Relaxed surfaces of Sc2GeTe4 (R-3m)

Miller indices refer to the conventional cell with roughly a = 4.1 Å, c = 40.7 Å. A slab's termination, or an adsorbate's site, needn't be the most stable one. Unless it was free, the lattice is the bulk crystal's, which may come from another functional.

A (0001) slab (1 Ge, 2 Sc and 4 Te atoms), relaxed in r2SCAN+rVV10:
7
Lattice="4.1517 0 0 -2.0758 3.5954 0 0 0 25.2247" pbc="T T F"
Te 0 0 7.451
Sc 0 2.397 8.956
Te 2.076 1.198 10.874
Ge 0 0 12.612
Te 0 2.397 14.351
Sc 2.076 1.198 16.269
Te 0 0 17.774
